Relaxed point defects in IrPt2 (P-3m1)

Each is one defect in a periodic cell, named by the atoms that it adds and removes. Nearby atoms may have rearranged, and its site needn't be the most stable one. Unless it was free, the lattice is the bulk crystal's, which may come from another functional.

One interstitial Be atom (BeIr24Pt48), relaxed in r2SCAN with the lattice free:
73
Lattice="-8.3479 -4.8196 0 8.3479 -4.8196 0 0 0 13.4765" pbc="T T T"
Pt 0.002 -7.911 2.119
Pt -1.496 -0.866 2.119
Pt 1.499 -0.866 2.119
Pt -4.141 -5.635 2.205
Pt -1.396 -5.591 2.205
Pt 1.399 -5.591 2.205
Pt 4.144 -5.635 2.205
Pt -5.576 -3.222 2.203
Pt -2.806 -3.236 2.205
Pt 0.002 -3.2 2.203
Pt 2.81 -3.236 2.205
Pt 5.579 -3.222 2.203
Be 0.002 -0.001 3.364
Pt -2.806 -6.406 4.523
Pt 0.002 -6.442 4.525
Pt 2.81 -6.406 4.523
Pt -1.396 -4.05 4.523
Pt 1.399 -4.05 4.523
Pt -4.141 -4.006 4.523
Pt 4.144 -4.006 4.523
Pt -2.768 -1.6 4.525
Pt 2.771 -1.6 4.525
Pt -6.849 -3.956 4.609
Pt 6.852 -3.956 4.609
Pt 0.002 -1.73 4.609
Ir 0.002 -4.825 6.744
Ir -4.168 -2.409 6.744
Ir 4.171 -2.409 6.744
Ir 0.002 -0.001 6.749
Ir -1.391 -7.202 6.769
Ir 1.394 -7.202 6.769
Ir -5.538 -4.834 6.769
Ir -2.781 -4.821 6.754
Ir 2.784 -4.821 6.754
Ir 5.542 -4.834 6.769
Ir -1.414 -2.426 6.769
Ir 1.417 -2.426 6.769
Pt 0.002 -8.034 8.956
Pt -4.169 -5.63 8.962
Pt -1.387 -5.618 8.962
Pt 1.39 -5.618 8.962
Pt 4.172 -5.63 8.962
Pt -5.567 -3.216 8.953
Pt -2.788 -3.215 8.962
Pt 0.002 -3.211 8.953
Pt 2.791 -3.215 8.962
Pt 5.57 -3.216 8.953
Pt -1.39 -0.804 8.956
Pt 1.393 -0.804 8.956
Pt -2.788 -6.427 11.242
Pt 2.791 -6.427 11.242
Pt -6.955 -4.018 11.248
Pt -4.169 -4.012 11.242
Pt -1.387 -4.024 11.242
Pt 1.39 -4.024 11.242
Pt 4.172 -4.012 11.242
Pt 6.958 -4.018 11.248
Pt 0.002 -1.608 11.248
Pt 0.002 -6.431 11.252
Pt -2.778 -1.606 11.252
Pt 2.781 -1.606 11.252
Ir -1.414 -7.215 13.436
Ir 1.417 -7.215 13.436
Ir -5.538 -4.808 13.436
Ir 5.542 -4.808 13.436
Ir -1.391 -2.439 13.436
Ir 1.394 -2.439 13.436
Ir -2.781 -4.821 13.45
Ir 0.002 -4.816 13.46
Ir 2.784 -4.821 13.45
Ir -4.176 -2.413 13.46
Ir 4.18 -2.413 13.46
Ir 0.002 -0.001 13.455
